Relaxed structures: amorphous Ti60Ga40 oxide

A learned potential made each cell by melting and quenching, and DFT then relaxed it at 0 K.

A cell of the glass, with its volume free (Ga14O63Ti21), relaxed in r2SCAN+rVV10:
98
Lattice="10.3576 0 0 0 10.3576 0 0 0 10.3576" pbc="T T T"
O 4.965 0.407 0.181
O 7.381 4.526 0.337
O 7.181 7.349 0.501
O 9.822 7.488 0.455
Ga 3.357 9.666 0.73
O 9.417 3.226 0.803
Ga 6.341 9.11 0.796
O 4.61 8.276 0.879
O 0.851 5.416 0.962
O 5.064 2.926 1.244
Ti 3.988 6.557 1.191
O 3.319 4.652 1.252
Ti 1.171 7.508 1.306
O 1.662 9.219 1.306
O 8.366 9.383 1.496
Ga 1.523 1.291 1.728
Ti 5.081 1.201 2.018
Ti 8.171 3.859 1.952
Ga 8.609 7.466 2.016
O 3.309 0.688 2.169
O 7.467 1.961 2.2
O 1.398 2.975 2.405
Ti 1.746 4.671 2.386
O 2.564 6.792 2.384
O 5.917 9.943 2.448
O 5.246 6.012 2.462
Ga 8.573 0.489 2.586
O 8.257 5.709 2.614
Ga 4.802 4.087 2.701
O 0.098 0.694 2.854
O 10.33 7.619 2.92
O 6.538 4.124 3.433
O 7.341 7.886 3.473
O 5.206 2.033 3.742
Ti 6.68 6.115 3.71
O 8.942 3.353 3.771
O 3.361 4.377 3.803
O 0.854 5.099 4.073
Ga 7.152 2.411 4.169
O 7.637 0.373 4.259
Ti 6.447 9.29 4.426
O 1.959 9.312 4.47
Ti 0.82 0.559 4.605
Ti 0.613 7.869 4.594
O 4.978 7.494 4.679
O 2.307 1.517 4.803
Ti 10.239 3.793 5.014
O 4.674 10.049 4.998
Ga 4.095 1.467 5.118
O 2.205 7.032 5.148
O 9.993 9.495 5.096
Ti 2.644 5.212 5.243
Ti 3.553 8.482 5.251
O 6.808 5.904 5.498
O 10.07 1.856 5.564
O 7.242 2.486 6.031
O 9.943 7.191 6.002
O 6.808 8.603 6.069
O 1.691 3.935 6.185
O 9.403 4.619 6.322
O 4.023 5.568 6.345
O 4.479 2.815 6.366
Ti 5.526 6.633 6.566
Ga 9.739 8.997 6.882
O 3.746 8.145 7.009
Ti 8.854 1.765 7.056
O 8.443 0.03 7.259
Ga 2.865 3.186 7.38
Ti 6.094 3.176 7.441
O 1.085 9.455 7.545
O 5.468 0.228 7.639
Ti 9.743 6.051 7.566
O 6.006 4.883 7.747
O 2.74 1.397 7.797
Ga 6.799 9.272 7.801
O 1.183 6.6 8.018
O 10.319 1.881 8.176
O 6.134 7.426 8.237
O 9.022 7.952 8.251
Ga 2.315 8.132 8.286
O 7.824 2.755 8.412
O 8.272 5.591 8.671
Ti 1.171 0.682 8.82
Ti 4.301 0.785 8.778
O 0.029 4.556 8.788
O 4.998 2.594 8.921
O 2.835 4.167 8.949
O 3.002 9.67 9.229
Ti 8.823 3.883 9.533
Ga 1.551 5.405 9.52
Ti 6.684 6.139 9.544
O 7.238 9.642 9.578
O 10.188 10.125 9.788
Ti 8.98 8.894 9.908
Ga 4.28 3.861 10.131
O 4.991 5.623 10.09
O 2.466 7.074 10.113
O 1.889 1.45 10.321

A cell of the glass, with its volume free (Ga14O63Ti21), relaxed in r2SCAN+rVV10:
98
Lattice="10.4821 0 0 0 10.4821 0 0 0 10.4821" pbc="T T T"
Ti 4.551 2.672 0.024
O 6.051 6.797 0.002
Ti 7.385 3.168 0.141
O 1.569 5.817 0.135
O 5.814 4.066 0.196
O 4.069 0.766 0.361
O 6.238 1.735 0.43
Ti 10.409 2.358 0.352
Ga 2.364 0.208 0.699
Ti 4.582 7.399 0.779
Ga 7.564 6.398 0.913
Ti 5.817 10.446 0.908
O 8.773 2.09 1.155
O 3.305 3.34 1.2
O 0.891 1.167 1.34
O 0.261 4.123 1.391
Ti 2.24 4.714 1.547
O 7.886 4.676 1.57
O 3.683 6.072 1.57
Ga 8.748 9.139 1.581
O 4.905 8.947 1.758
O 7.439 10.406 1.917
O 7.924 7.636 2.241
O 2.493 10.014 2.424
Ga 9.653 4.828 2.809
O 10.333 6.564 2.833
O 10.091 9.462 2.782
Ga 6.621 4.507 3.016
O 5.895 6.312 3.042
Ti 8.233 1.254 3.102
Ti 1.035 0.211 3.286
O 7.087 2.626 3.267
O 2.365 5.011 3.344
O 4.997 0.825 3.421
O 10.081 1.632 3.593
O 4.947 4.008 3.629
Ga 4.132 5.816 3.634
Ti 4.601 9.547 3.688
O 8.183 5.041 4.025
Ga 7.131 7.424 4.046
O 3.504 7.707 4.042
Ti 10.353 7.876 4.031
O 0.114 4.085 4.258
O 6.078 8.885 4.32
Ga 5.423 2.356 4.455
O 7.983 0.422 4.598
O 1.834 1.355 4.641
O 1.141 9.242 4.567
Ga 1.572 5.117 5.037
O 8.809 8.223 4.967
Ti 0.315 2.439 5.171
O 1.043 6.89 5.279
O 3.658 9.816 5.315
O 3.598 5.626 5.538
Ti 2.482 8.279 5.456
Ga 8.024 4.273 5.669
O 6.904 6.416 5.665
O 6.585 3.155 5.831
Ga 8.702 9.92 5.993
Ga 2.997 0.922 6.103
O 4.438 2.063 6.092
O 10.204 0.715 6.211
O 1.628 3.659 6.169
O 9.284 2.965 6.27
O 1.942 9.812 6.999
O 7.224 10.105 7.119
Ti 4.15 6.064 7.155
Ga 5.572 3.006 7.415
O 8.268 4.967 7.44
Ti 6.954 6.287 7.397
O 2.842 7.604 7.352
O 1.906 1.668 7.548
O 5.37 7.503 7.527
O 5.552 4.952 7.642
O 9.812 9.291 7.659
Ti 0.453 0.332 7.85
Ti 9.017 3.188 8.107
Ti 1.973 3.449 8.137
Ti 6.215 9.146 8.142
O 4.539 10.091 8.076
O 0.226 4.384 8.19
O 2.919 5.18 8.267
O 7.725 7.76 8.296
Ti 3.03 9.286 8.419
O 7.235 2.773 8.627
O 4.164 2.826 8.738
O 0.396 6.934 8.724
O 9.975 1.649 8.923
Ti 9.419 8.065 9.018
Ga 2.181 6.701 9.077
O 1.738 10.096 9.524
O 1.451 3.122 9.858
O 9.094 3.847 9.927
Ti 10.409 5.25 9.861
O 3.409 7.908 9.854
O 6.358 9.569 9.969
O 9.025 6.444 10.247
O 9.413 9.171 10.392

A cell of the glass, with its volume free (Ga14O63Ti21), relaxed in r2SCAN+rVV10:
98
Lattice="10.4623 0 0 0 10.4623 0 0 0 10.4623" pbc="T T T"
O 8.993 0.568 0.125
O 2.654 4.636 0.106
O 0.689 7.934 0.165
Ga 3.512 0.527 0.371
O 5.201 5.754 0.437
Ti 1.508 6.153 0.416
Ti 4.717 7.648 0.408
Ga 7.54 9.873 0.613
O 0.067 5.223 0.834
O 8.808 2.997 0.929
O 5.845 9.116 0.914
O 6.703 1.276 1.232
O 1.13 2.419 1.229
Ti 9.951 1.484 1.349
O 3.429 9.132 1.338
Ti 1.677 8.866 1.507
O 5.191 3.613 1.65
O 7.577 5.428 1.944
O 0.408 10.288 1.873
O 3.821 1.371 1.987
Ga 9.225 4.637 1.979
O 1.932 6.911 2.015
Ti 5.854 5.34 2.199
O 5.055 7.194 2.291
O 7.848 9.001 2.296
Ti 5.605 1.914 2.518
Ga 2.407 2.389 2.594
Ti 6.046 8.652 2.875
O 9.304 1.183 3.096
O 2.847 4.065 3.064
O 9.923 6.634 3.221
O 5.656 10.454 3.192
Ga 8.698 7.93 3.525
O 1.366 8.893 3.508
O 9.48 3.755 3.645
O 6.73 3.066 3.685
Ti 0.236 10.425 3.77
O 1.598 1.366 3.87
O 5.165 5.258 4.032
O 7.075 7.256 4.004
Ti 1.002 7.121 4.097
Ga 8.304 2.239 4.279
Ti 3.259 5.129 4.411
O 4.671 1.928 4.473
O 2.945 7.126 4.52
O 9.373 9.293 4.569
O 1.337 5.366 4.745
O 5.279 8.63 4.843
Ti 5.317 0.233 5.026
O 7.121 0.855 5.127
Ga 0.112 4.066 5.07
Ti 5.499 3.523 5.25
O 3.426 10.257 5.383
Ti 6.18 6.742 5.622
O 0.678 0.067 5.714
O 3.757 4.023 5.725
Ti 3.592 8.383 5.682
Ti 2.034 1.247 5.815
O 0.35 7.551 5.886
O 8.925 2.185 6.04
O 1.045 2.794 6.071
O 6.499 5.011 6.163
Ga 9.973 9.218 6.439
O 4.515 6.86 6.575
O 9.814 4.72 6.667
O 6.073 2.696 6.823
O 7.237 7.506 6.832
O 5.75 10.347 6.917
Ti 7.549 1.067 7.006
O 8.513 10.061 7.207
Ga 0.255 6.227 7.26
O 2.915 8.509 7.429
Ga 9.961 2.981 7.475
O 2.42 0.979 7.587
Ga 6.243 4.225 7.954
O 0.433 9.443 8.14
Ga 3.474 6.434 8.161
O 1.708 5.885 8.265
O 9.488 7.132 8.299
O 8.32 2.358 8.387
O 4.512 4.84 8.535
Ti 2.22 9.923 8.488
Ti 7.581 7.113 8.604
Ti 5.703 9.702 8.595
O 7.403 5.408 8.798
O 0.388 2.741 9.003
O 5.788 7.864 9.113
O 6.829 0.461 9.259
O 4.129 10.113 9.299
Ga 9.943 8.57 9.429
O 6.171 3.211 9.675
O 3.241 7.23 9.893
O 3.519 2.33 10.031
Ga 1.783 3.062 9.999
O 8.207 8.487 9.965
Ti 7.635 2.178 10.087
Ti 4.493 4.024 10.271
O 1.822 10.339 10.273

A cell of the glass, with its volume free (Ga14O63Ti21), relaxed in r2SCAN+rVV10:
98
Lattice="10.3692 0 0 0 10.3692 0 0 0 10.3692" pbc="T T T"
O 7.812 3.171 0.19
O 5.303 8.246 0.188
O 6.425 0.203 0.291
O 6.142 5.226 0.367
O 8.761 0.92 0.456
O 2.977 4.559 0.631
O 8.145 8.698 0.605
Ti 3.672 2.846 0.739
O 0.442 9.519 0.669
O 5.42 2.389 1.003
O 10.2 3.025 1.004
O 2.643 8.274 1.071
O 9.975 6.622 1.163
Ti 7.051 1.768 1.356
Ti 6.365 9.002 1.364
Ti 2.022 10.196 1.362
O 2.324 1.802 1.545
Ga 10.041 4.801 1.455
Ga 9.28 9.859 1.949
Ga 5.955 5.801 2.076
O 4.224 6.359 2.251
O 1.19 4.487 2.42
O 6.99 7.344 2.467
O 0.146 0.762 2.62
O 8.567 5.03 2.619
O 7.446 0.038 2.656
Ti 0.856 2.357 2.713
O 3.978 3.624 2.72
Ti 2.875 5.086 2.749
Ga 8.892 6.938 2.69
Ga 3.446 8.034 2.739
O 5.136 8.938 2.878
O 7.036 2.468 3.138
O 2.688 9.801 3.101
O 9.377 8.555 3.329
O 2.255 6.858 3.584
O 6.128 4.971 3.725
Ga 5.368 3.227 3.876
O 5.002 1.402 4.23
O 2.062 1.976 4.221
O 10.252 3.177 4.154
Ga 6.883 0.889 4.308
Ti 6.214 8.158 4.267
Ga 3.336 0.629 4.368
Ga 9.102 4.572 4.356
O 10.066 6.21 4.376
O 2.457 4.653 4.674
O 7.591 7.037 4.983
O 5.076 7.084 5.034
Ti 1.548 6.25 5.173
O 6.249 9.688 5.324
Ti 6.348 5.618 5.541
Ti 9.409 7.848 5.452
Ti 1.359 3.182 5.557
O 0.919 8.156 5.553
O 7.851 1.578 5.807
O 5.231 3.81 5.764
O 7.935 4.483 5.781
O 8.938 9.552 5.783
O 3.41 9.912 5.88
O 0.685 4.829 6.382
O 0.081 2.211 6.503
O 2.722 6.935 6.542
Ti 9.499 0.665 6.681
O 2.683 2.544 6.779
Ti 2.164 8.863 6.785
Ga 7.69 3.01 6.945
O 9.412 6.771 6.949
Ti 5.298 9.964 6.973
O 0.777 10.19 7.134
O 5.042 1.308 7.263
O 5.937 6.051 7.293
Ti 4.514 3.156 7.372
Ti 4.208 6.595 7.645
O 4.313 8.57 7.837
O 3.621 4.761 7.918
Ti 10.011 5.319 7.924
O 6.701 9.592 8.114
O 6.299 3.48 8.154
O 8.659 1.06 8.339
O 8.902 3.634 8.285
Ga 1.892 2.399 8.461
O 1.994 8.732 8.668
O 0.984 3.946 8.932
O 9.359 8.901 8.857
O 0.657 6.362 9.077
Ga 0.592 9.833 9.109
O 3.567 2.549 9.287
O 8.474 5.876 9.305
O 0.72 1.317 9.38
Ga 2.295 5.264 9.404
O 3.511 6.71 9.352
Ti 7.838 10.025 9.415
Ti 7.173 4.562 9.491
Ti 9.481 2.368 9.774
Ga 9.472 7.368 9.916
Ti 3.584 8.595 9.88
O 3.194 0 10.326

A cell of the glass, with its volume free (Ga14O63Ti21), relaxed in r2SCAN+rVV10:
98
Lattice="10.3519 0 0 0 10.3519 0 0 0 10.3519" pbc="T T T"
O 0.766 2.904 0.088
O 1.728 6.327 0.284
O 1.941 0.217 0.387
O 0.238 8.243 0.508
Ga 2.481 2.063 0.769
O 5.213 4.226 0.798
O 6.554 0.02 0.97
O 9.873 5.722 0.99
O 2.718 3.903 1.192
Ti 9.784 3.888 1.205
O 4.204 6.562 1.244
O 4.371 1.797 1.283
Ti 6.653 5.241 1.306
Ti 8.225 0.613 1.743
O 7.999 4.107 1.941
Ti 0.784 7.122 1.88
O 6.767 7.198 1.884
O 4.316 9.563 2.123
Ga 2.463 9.988 2.075
O 9.544 1.974 2.23
Ti 3.741 4.838 2.181
Ti 5.332 0.844 2.295
Ga 5.034 7.875 2.27
O 2.032 1.404 2.543
O 1.982 8.345 2.679
O 8.506 9.49 2.676
O 7.013 1.662 2.838
O 0.294 3.979 3
O 5.621 5.028 3.038
O 2.069 5.928 3.005
Ga 8.075 7.764 3.09
O 9.901 7.412 3.411
Ga 8.233 2.918 3.512
Ti 0.552 1.625 3.737
O 3.335 3.96 3.783
O 4.545 1.23 4.041
O 4.507 7.428 4.004
O 0.624 10.281 4.108
Ti 1.441 4.466 4.324
Ga 2.698 7.255 4.256
O 6.219 9.329 4.438
O 7.403 6.823 4.61
O 7.909 4.34 4.674
Ti 6.146 4.923 4.748
O 9.243 1.965 4.769
O 1.64 2.651 4.934
Ga 10.283 8.754 4.911
Ti 3.694 2.674 5.122
O 5.387 3.438 5.307
Ti 5.267 0.265 5.521
Ti 5.89 7.865 5.478
O 1.568 8.052 5.501
O 0.25 5.197 5.586
O 2.595 5.77 5.588
Ga 8.794 5.729 5.7
O 6.649 1.107 6.109
O 5.297 6.055 6.06
O 9.163 9.744 6.088
Ga 8.483 1.106 6.215
O 9.64 7.319 6.325
O 3.779 1.204 6.362
O 4.71 8.979 6.471
O 3.254 3.628 6.779
Ti 1.18 6.608 6.779
O 6.993 7.745 7.013
Ti 3.908 5.271 7.123
O 7.903 5.14 7.271
Ga 8.644 8.584 7.502
O 8.618 2.305 7.65
O 2.893 6.783 7.745
Ga 2.619 1.471 7.772
O 1.029 2.448 7.908
O 2.516 9.98 8.036
O 5.632 4.624 8.161
O 0.696 7.858 8.345
Ti 4.136 8.972 8.344
O 7.704 9.999 8.306
O 0.541 5.362 8.371
Ti 6.695 6.396 8.354
Ti 7.64 3.678 8.472
O 0.009 0.102 8.768
Ga 1.63 3.9 8.933
O 5.139 7.239 8.895
O 8.54 7.277 8.948
O 5.099 10.224 9.02
Ga 9.889 1.88 9.1
O 3.302 4.817 9.054
O 6.352 2.408 9.174
O 3.287 2.318 9.32
Ti 1.25 9.415 9.402
Ti 6.829 0.569 9.492
Ga 4.774 3.473 9.489
Ti 10.194 6.699 9.548
O 8.935 3.64 9.763
O 3.062 8.417 9.843
O 7.177 5.435 9.937
Ti 3.322 6.629 9.891
O 8.553 1.095 10.323

A cell of the glass, with its volume free (Ga14O63Ti21), relaxed in r2SCAN+rVV10:
98
Lattice="10.4012 0 0 0 10.4012 0 0 0 10.4012" pbc="T T T"
Ga 7.722 1.221 0.049
O 0.057 4.222 0.134
O 7.415 3.046 0.349
O 5.522 7.485 0.261
O 4.818 4.876 0.382
O 0.037 9.462 0.539
Ti 1.981 9.68 0.57
Ti 5.012 9.333 0.726
Ti 3.849 6.54 0.938
O 7.842 5.496 1.043
O 3.272 8.294 0.957
O 3.668 0.2 1.129
O 2.12 5.718 1.071
O 1.907 2.795 1.338
Ti 6.084 3.936 1.364
O 7.939 0.354 1.747
Ga 3.455 1.893 1.739
O 5.129 2.524 1.669
Ti 9.728 0.219 1.935
Ga 1.339 4.431 2.15
O 10.325 6.906 2.268
O 7.672 7.774 2.433
Ti 8.666 6.26 2.545
O 5.5 9.135 2.495
O 1.367 9.925 2.496
O 4.437 6.554 2.585
O 10.204 1.619 3.03
O 6.207 4.671 3.024
O 10.154 4.363 3.081
Ga 0.611 8.266 3.24
O 9.373 9.378 3.232
Ti 7.392 9.338 3.38
O 3.178 1.563 3.586
O 2.626 4.455 3.551
Ga 1.348 0.977 3.838
Ti 4.518 7.937 3.759
O 6.301 0.748 3.916
O 2.481 7.904 3.898
O 8.22 5.807 4.246
O 7.96 2.971 4.266
Ti 9.91 3.369 4.596
O 6.362 8.307 4.645
Ti 4.636 0.745 4.738
Ti 6.666 4.264 4.686
Ti 3.01 3.35 4.823
O 5.001 3.072 4.853
O 3.945 9.527 4.902
O 1.217 2.625 4.958
O 4.723 6.667 5.099
O 0.258 7.758 5.107
O 8.116 10.1 5.244
O 1.183 10.324 5.347
Ti 7.419 1.427 5.374
Ga 9.46 6.377 5.562
Ti 1.975 8.556 5.574
O 9.966 4.647 5.861
O 3.37 1.664 6.13
O 9.172 1.804 6.17
O 6.644 5.456 6.197
O 5.773 0.853 6.332
Ti 6.274 7.376 6.293
O 6.803 2.987 6.494
O 3.339 4.227 6.479
Ga 3.74 5.99 6.492
O 8.277 7.361 6.566
O 2.344 7.167 6.77
Ga 8.429 9.189 6.836
Ga 1.86 0.834 6.884
Ti 4.896 2.641 6.962
O 2.612 9.545 7.188
O 6.605 9.002 7.382
O 4.861 7.107 7.539
Ga 7.172 4.421 7.69
O 9.826 9.65 7.902
Ti 9.296 1.729 7.967
O 0.803 1.86 7.98
O 5.301 4.093 8.146
O 8.746 3.453 8.331
Ti 5.804 0.072 8.352
O 4.712 1.575 8.425
Ti 3.191 8.167 8.351
O 7.64 0.913 8.483
O 7.604 5.585 9.015
O 4.454 9.316 9.048
O 0.037 6.671 9.074
O 2.212 3.847 9.218
Ga 3.899 4.567 9.187
O 3.1 6.306 9.21
Ti 10.04 8.433 9.362
O 1.74 8.617 9.414
Ga 1.292 5.535 9.751
O 8.318 8.275 9.843
Ti 1.029 2.429 9.95
O 1.881 0.874 10.074
Ga 8.68 4.34 10.064
O 9.673 1.611 10.172
Ga 7.198 6.916 10.234
O 6.188 0.095 10.273
